Relaxed structures: Pm-3m VIr3(111) on R-3m Sr3P2O8(0001)

1 cell of VIr3(111) on 1 of Sr3P2O8(0001), with [1-10] along [1-210]; the film is strained by −0.2% and −0.2% in the plane and +0.2% along its normal. The learned potential PET-MAD placed the film on the substrate, for up to three pairs of terminations. DFT then relaxed up to 6 Å on each side of the interface, with the rest of the substrate held and the rest of the film rigid, and the same atoms of each slab alone.

The interface (18 Ir, 24 O, 6 P, 9 Sr and 6 V atoms), relaxed in r2SCAN+rVV10:
63
Lattice="5.3633 0 0 -2.6816 4.6447 0 0 0 44.8" pbc="T T F"
Sr -2.68 4.644 6.676
O 2.671 0.104 7.038
O 1.434 2.281 7.047
O 3.938 2.265 7.05
P 2.681 1.547 7.582
Sr 0.002 3.102 8.988
O 2.68 4.639 8.983
O 2.679 1.536 9.123
P 2.681 4.644 10.516
O 0.002 1.458 11.023
O -1.422 3.913 11.027
O 1.417 3.918 11.027
Sr 2.682 1.548 11.55
Sr 0 3.096 13.102
O 1.258 0.726 13.642
O 4.105 0.726 13.642
O 2.682 3.192 13.642
P 0 0 14.168
O 0 3.096 15.536
Sr 2.682 1.548 15.616
O 0 0 15.697
P 0 3.096 17.065
O -1.258 2.37 17.591
O 1.258 2.37 17.591
O 0 4.549 17.591
Sr 0 0 18.13
Sr 2.682 1.548 19.683
O 0.014 1.645 20.117
O -1.253 3.834 20.141
O 1.274 3.835 20.27
P -0.013 3.085 20.683
Sr 0.142 0.116 22.224
O -0.138 2.982 22.194
O 2.371 1.333 22.346
P 2.792 1.618 23.81
O 4.135 0.943 24.103
O 2.853 3.125 24.062
Sr 0.121 3.182 24.535
O 1.727 1.01 24.796
V 1.74 1.014 27.035
Ir 4.443 0.998 27.241
Ir 3.051 3.384 27.244
Ir 0.461 3.395 27.345
V 1.786 4.149 29.342
Ir 0.379 1.783 29.4
Ir 3.059 1.787 29.36
Ir -0.975 4.124 29.404
Ir 0.4 0.256 31.595
Ir 3.076 0.252 31.57
V -0.949 2.569 31.593
Ir 1.74 2.569 31.573
V 1.738 1.026 33.724
Ir 4.416 1.032 33.778
Ir 0.39 3.349 33.779
Ir 3.077 3.347 33.778
Ir 0.395 1.798 35.976
Ir 3.069 1.8 35.974
Ir -0.947 4.129 35.974
V 1.73 4.123 36.07
Ir 0.367 0.233 38.111
Ir 3.105 0.236 38.109
V -0.946 2.572 38.051
Ir 1.733 2.608 38.111

The strained slab of Pm-3m VIr3(111) alone (18 Ir and 6 V atoms), relaxed in r2SCAN+rVV10:
24
Lattice="5.3633 0 0 -2.6816 4.6447 0 0 0 24" pbc="T T F"
V 1.756 1.02 6.636
Ir 4.423 0.991 6.562
Ir 0.433 3.37 6.562
Ir 3.049 3.371 6.562
V 1.736 4.128 8.587
Ir 0.402 1.802 8.712
Ir 3.08 1.8 8.711
Ir -0.939 4.129 8.711
Ir 0.406 0.254 10.9
Ir 3.087 0.252 10.898
Ir 1.745 2.573 10.9
V -0.931 2.572 10.96
V 1.747 1.026 13.045
Ir 4.425 1.032 13.1
Ir 0.4 3.349 13.1
Ir 3.086 3.347 13.1
Ir 0.405 1.799 15.298
Ir 3.078 1.801 15.295
Ir -0.938 4.13 15.296
V 1.74 4.123 15.392
Ir 0.376 0.234 17.432
Ir 3.114 0.236 17.431
V -0.936 2.573 17.372
Ir 1.743 2.609 17.433
